Relaxed structures: Fm-3m Mg2Ge(111) on I4/mmm Bi2O2Se(101)

6 cells of Mg2Ge(111) on 4 of Bi2O2Se(101), with [10-1] along [13-1]; the film is strained by −0.4% and −4.3% in the plane and +1.4% along its normal. The learned potential PET-MAD placed the film on the substrate, for up to three pairs of terminations. DFT then relaxed up to 6 Å on each side of the interface, with the rest of the substrate held and the rest of the film rigid, and the same atoms of each slab alone.

The interface (48 Bi, 42 Ge, 84 Mg, 48 O and 24 Se atoms), relaxed in r2SCAN+rVV10:
246
Lattice="-5.8267 6.4131 0 -9.7112 -6.4131 0 0 0 60.48" pbc="T T F"
Bi -9.727 -5.056 6.937
Bi -11.669 1.358 6.937
Bi -7.784 1.358 6.937
Bi -3.9 1.358 6.937
O -11.655 -3.82 7.114
O -7.77 -3.82 7.114
O -9.713 2.593 7.114
O -5.828 2.593 7.114
Se -13.59 -0.577 8.037
Se -9.706 -0.577 8.037
Se -5.821 -0.577 8.037
Se -1.937 -0.577 8.037
O -9.712 -4.182 8.917
O -11.654 2.232 8.917
O -7.77 2.232 8.917
O -3.885 2.232 8.917
Bi -11.656 -2.987 9.126
Bi -7.772 -2.987 9.126
Bi -9.714 3.426 9.126
Bi -5.829 3.426 9.126
Bi -9.712 -5.953 10.512
Bi -11.654 0.46 10.512
Bi -7.77 0.46 10.512
Bi -3.885 0.46 10.512
O -7.769 -4.659 10.797
O -9.711 1.754 10.797
O -5.827 1.754 10.797
O -1.942 1.754 10.797
Se -13.596 -1.707 11.717
Se -9.711 -1.707 11.717
Se -5.827 -1.707 11.717
Se -7.769 4.706 11.717
O -9.711 -5.208 12.643
O -11.653 1.205 12.643
O -7.769 1.205 12.643
O -3.884 1.205 12.643
Bi -11.653 -4.006 13.025
Bi -7.769 -4.006 13.025
Bi -9.711 2.407 13.025
Bi -5.827 2.407 13.025
Bi -11.653 -0.585 14.112
Bi -7.769 -0.585 14.112
Bi -3.884 -0.585 14.112
Bi -5.827 5.828 14.112
O -13.596 0.617 14.494
O -9.711 0.617 14.494
O -5.827 0.617 14.494
O -1.942 0.617 14.494
Se -9.711 -2.884 15.419
Se -5.827 -2.884 15.419
Se -7.769 3.529 15.419
Se -3.884 3.529 15.419
O -9.711 -6.385 16.345
O -11.653 0.029 16.345
O -7.769 0.029 16.345
O -3.884 0.029 16.345
Bi -13.596 1.231 16.727
Bi -9.711 1.231 16.727
Bi -5.827 1.231 16.727
Bi -1.942 1.231 16.727
Bi -11.653 -1.762 17.814
Bi -7.769 -1.762 17.814
Bi -3.884 -1.762 17.814
Bi -5.827 4.652 17.814
O -13.596 -0.56 18.196
O -9.711 -0.56 18.196
O -5.827 -0.56 18.196
O -1.942 -0.56 18.196
Se -9.711 -4.06 19.122
Se -11.653 2.353 19.122
Se -7.769 2.353 19.122
Se -3.884 2.353 19.122
O -11.653 -1.148 20.047
O -7.769 -1.148 20.047
O -3.884 -1.148 20.047
O -5.827 5.265 20.047
Bi -13.596 0.054 20.429
Bi -9.711 0.054 20.429
Bi -5.827 0.054 20.429
Bi -1.942 0.054 20.429
Bi -11.653 -2.938 21.516
Bi -7.769 -2.938 21.516
Bi -9.711 3.475 21.516
Bi -5.827 3.475 21.516
O -13.596 -1.736 21.898
O -9.711 -1.736 21.898
O -5.827 -1.736 21.898
O -7.769 4.677 21.898
Se -9.637 -5.17 22.843
Se -7.772 1.143 22.805
Se -3.88 1.139 22.809
Se -11.663 1.187 22.819
O -7.788 -2.273 23.677
O -3.871 -2.262 23.72
O -11.66 -2.322 23.76
O -5.811 4.071 23.779
Bi -5.796 -1.05 23.997
Bi -9.782 -1.135 24.068
Bi -13.607 -1.228 24.188
Bi -1.95 -1.169 24.155
Bi -7.815 -4.149 24.901
Bi -9.707 2.36 25.303
O -5.84 -2.892 25.395
Bi -5.895 2.404 25.436
Bi -11.586 -4.111 25.53
O -9.645 -2.933 25.504
O -7.808 3.536 25.58
O -3.946 3.53 25.736
Se -3.871 0.081 26.472
Se -9.643 -6.208 26.596
Se -11.557 -0.036 26.625
Se -7.82 0.211 26.988
Bi -5.693 -1.997 27.503
O -9.984 2.842 27.47
O -11.684 -3.46 27.671
O -5.841 2.86 27.691
Bi -9.508 -2.008 27.76
O -7.566 -3.365 27.913
Mg -13.49 1.056 28.043
Bi -3.955 4.1 28.081
Mg -10.089 1.255 28.627
Bi -7.777 4.001 28.597
Mg -3.395 0.253 28.922
Mg -6.185 1.293 28.979
Mg -11.183 -4.121 29.487
Mg -7.225 -3.138 29.89
Ge -5.338 -1.187 30.367
Ge -1.108 -0.254 30.38
Ge -12.273 0.819 30.439
Ge -8.221 2.04 30.504
Ge -3.973 2.67 30.495
Ge -9.584 -2.336 30.591
Mg -7.788 -0.453 31.245
Mg -8.916 -5.03 31.335
Mg -12.018 -1.637 31.317
Mg -10.55 2.734 31.378
Mg -6.289 3.715 31.396
Mg -3.472 0.304 31.637
Mg -9.533 -2.375 33.248
Mg -5.382 -1.3 33.244
Mg -12.376 0.854 33.18
Mg -8.188 1.985 33.241
Mg -1.072 -0.246 33.251
Mg -3.968 2.947 33.264
Ge -7.718 -0.546 34.136
Ge -8.972 -4.867 34.156
Ge -11.91 -1.646 34.178
Ge -3.48 0.467 34.249
Ge -10.596 2.648 34.178
Ge -6.357 3.701 34.19
Mg -11.37 -4.136 35.122
Mg -7.161 -3.067 35.122
Mg -14.283 -0.93 35.122
Mg -10.075 0.139 35.122
Mg -5.867 1.208 35.122
Mg -8.78 4.415 35.122
Mg -8.972 -4.854 36.956
Mg -11.885 -1.648 36.956
Mg -7.677 -0.579 36.956
Mg -3.469 0.49 36.956
Mg -10.59 2.627 36.956
Mg -6.382 3.696 36.956
Ge -11.358 -4.139 37.894
Ge -7.15 -3.07 37.894
Ge -14.271 -0.933 37.894
Ge -10.063 0.136 37.894
Ge -5.855 1.205 37.894
Ge -8.768 4.412 37.894
Mg -9.535 -2.355 38.834
Mg -5.327 -1.286 38.834
Mg -1.119 -0.217 38.834
Mg -12.449 0.852 38.834
Mg -8.241 1.921 38.834
Mg -4.032 2.99 38.834
Mg -11.346 -4.142 40.667
Mg -7.137 -3.073 40.667
Mg -14.259 -0.935 40.667
Mg -10.051 0.133 40.667
Mg -5.842 1.202 40.667
Mg -8.756 4.409 40.667
Ge -9.524 -2.358 41.606
Ge -5.316 -1.289 41.606
Ge -1.107 -0.22 41.606
Ge -12.437 0.849 41.606
Ge -8.229 1.918 41.606
Ge -4.021 2.987 41.606
Mg -8.996 -4.849 42.545
Mg -11.909 -1.642 42.545
Mg -7.701 -0.573 42.545
Mg -3.493 0.496 42.545
Mg -10.614 2.633 42.545
Mg -6.406 3.702 42.545
Mg -9.511 -2.361 44.379
Mg -5.303 -1.292 44.379
Mg -1.095 -0.223 44.379
Mg -12.425 0.846 44.379
Mg -8.216 1.915 44.379
Mg -4.008 2.984 44.379
Ge -8.984 -4.852 45.317
Ge -11.898 -1.645 45.317
Ge -7.689 -0.576 45.317
Ge -3.481 0.493 45.317
Ge -10.603 2.63 45.317
Ge -6.395 3.699 45.317
Mg -11.37 -4.136 46.257
Mg -7.161 -3.067 46.257
Mg -14.283 -0.93 46.257
Mg -10.075 0.139 46.257
Mg -5.867 1.208 46.257
Mg -8.78 4.415 46.257
Mg -8.972 -4.854 48.09
Mg -11.885 -1.648 48.09
Mg -7.677 -0.579 48.09
Mg -3.469 0.49 48.09
Mg -10.59 2.627 48.09
Mg -6.382 3.696 48.09
Ge -11.361 -4.138 49.012
Ge -7.152 -3.069 49.012
Ge -14.274 -0.932 49.012
Ge -10.066 0.137 49.012
Ge -5.858 1.206 49.012
Ge -8.771 4.413 49.012
Mg -9.539 -2.353 49.973
Mg -5.331 -1.284 49.973
Mg -1.122 -0.215 49.973
Mg -12.452 0.854 49.973
Mg -8.244 1.923 49.973
Mg -4.036 2.991 49.973
Mg -11.343 -4.142 51.773
Mg -7.135 -3.073 51.773
Mg -14.257 -0.936 51.773
Mg -10.049 0.133 51.773
Mg -5.84 1.202 51.773
Mg -8.754 4.409 51.773
Ge -9.513 -2.358 52.785
Ge -5.304 -1.289 52.785
Ge -1.096 -0.22 52.785
Ge -12.426 0.848 52.785
Ge -8.218 1.917 52.785
Ge -4.01 2.986 52.785
Mg -8.985 -4.851 53.553
Mg -11.898 -1.644 53.553
Mg -7.69 -0.576 53.553
Mg -3.482 0.493 53.553
Mg -10.603 2.631 53.553
Mg -6.395 3.7 53.553

The strained slab of Fm-3m Mg2Ge(111) alone (42 Ge and 84 Mg atoms), relaxed in r2SCAN+rVV10:
126
Lattice="-5.8267 6.4131 0 -9.7112 -6.4131 0 0 0 38.4" pbc="T T F"
Mg -11.365 -4.143 7.267
Mg -7.157 -3.075 7.267
Mg -14.278 -0.937 7.267
Mg -10.07 0.132 7.267
Mg -5.862 1.201 7.267
Mg -8.775 4.407 7.267
Ge -9.542 -2.359 8.013
Ge -5.334 -1.29 8.013
Ge -1.125 -0.221 8.013
Ge -12.455 0.848 8.013
Ge -8.247 1.917 8.013
Ge -4.039 2.986 8.013
Mg -9.006 -4.851 9.018
Mg -11.919 -1.645 9.018
Mg -7.711 -0.576 9.018
Mg -3.503 0.493 9.018
Mg -10.624 2.631 9.018
Mg -6.416 3.699 9.018
Mg -9.515 -2.365 10.829
Mg -5.307 -1.296 10.829
Mg -1.099 -0.228 10.829
Mg -12.429 0.841 10.829
Mg -8.22 1.91 10.829
Mg -4.012 2.979 10.829
Ge -8.989 -4.856 11.781
Ge -11.903 -1.649 11.781
Ge -7.694 -0.58 11.781
Ge -3.486 0.489 11.781
Ge -10.608 2.626 11.781
Ge -6.4 3.695 11.781
Mg -11.378 -4.139 12.716
Mg -7.169 -3.071 12.716
Mg -14.291 -0.933 12.716
Mg -10.083 0.136 12.716
Mg -5.875 1.205 12.716
Mg -8.788 4.411 12.716
Mg -8.98 -4.858 14.55
Mg -11.893 -1.651 14.55
Mg -7.685 -0.583 14.55
Mg -3.477 0.486 14.55
Mg -10.598 2.624 14.55
Mg -6.39 3.693 14.55
Ge -11.366 -4.142 15.488
Ge -7.158 -3.074 15.488
Ge -14.279 -0.936 15.488
Ge -10.071 0.133 15.488
Ge -5.863 1.202 15.488
Ge -8.776 4.408 15.488
Mg -9.543 -2.358 16.428
Mg -5.335 -1.289 16.428
Mg -1.127 -0.22 16.428
Mg -12.457 0.849 16.428
Mg -8.248 1.917 16.428
Mg -4.04 2.986 16.428
Mg -11.353 -4.145 18.261
Mg -7.145 -3.076 18.261
Mg -14.267 -0.939 18.261
Mg -10.059 0.13 18.261
Mg -5.85 1.199 18.261
Mg -8.764 4.405 18.261
Ge -9.532 -2.361 19.2
Ge -5.323 -1.292 19.2
Ge -1.115 -0.223 19.2
Ge -12.445 0.846 19.2
Ge -8.237 1.914 19.2
Ge -4.029 2.983 19.2
Mg -9.004 -4.852 20.139
Mg -11.917 -1.645 20.139
Mg -7.709 -0.577 20.139
Mg -3.501 0.492 20.139
Mg -10.622 2.63 20.139
Mg -6.414 3.699 20.139
Mg -9.519 -2.364 21.973
Mg -5.311 -1.295 21.973
Mg -1.103 -0.226 21.973
Mg -12.432 0.843 21.973
Mg -8.224 1.911 21.973
Mg -4.016 2.98 21.973
Ge -8.992 -4.855 22.911
Ge -11.906 -1.648 22.911
Ge -7.697 -0.58 22.911
Ge -3.489 0.489 22.911
Ge -10.611 2.627 22.911
Ge -6.402 3.696 22.911
Mg -11.378 -4.139 23.851
Mg -7.169 -3.071 23.851
Mg -14.291 -0.933 23.851
Mg -10.083 0.136 23.851
Mg -5.875 1.205 23.851
Mg -8.788 4.411 23.851
Mg -8.98 -4.858 25.684
Mg -11.893 -1.651 25.684
Mg -7.685 -0.583 25.684
Mg -3.477 0.486 25.684
Mg -10.598 2.624 25.684
Mg -6.39 3.693 25.684
Ge -11.369 -4.142 26.606
Ge -7.16 -3.073 26.606
Ge -14.282 -0.935 26.606
Ge -10.074 0.134 26.606
Ge -5.866 1.203 26.606
Ge -8.779 4.409 26.606
Mg -9.547 -2.356 27.567
Mg -5.339 -1.287 27.567
Mg -1.13 -0.219 27.567
Mg -12.46 0.85 27.567
Mg -8.252 1.919 27.567
Mg -4.044 2.988 27.567
Mg -11.351 -4.146 29.367
Mg -7.143 -3.077 29.367
Mg -14.265 -0.939 29.367
Mg -10.056 0.13 29.367
Mg -5.848 1.199 29.367
Mg -8.762 4.405 29.367
Ge -9.521 -2.361 30.379
Ge -5.312 -1.293 30.379
Ge -1.104 -0.224 30.379
Ge -12.434 0.845 30.379
Ge -8.226 1.914 30.379
Ge -4.018 2.983 30.379
Mg -8.993 -4.854 31.147
Mg -11.906 -1.648 31.147
Mg -7.698 -0.579 31.147
Mg -3.49 0.49 31.147
Mg -10.611 2.628 31.147
Mg -6.403 3.696 31.147
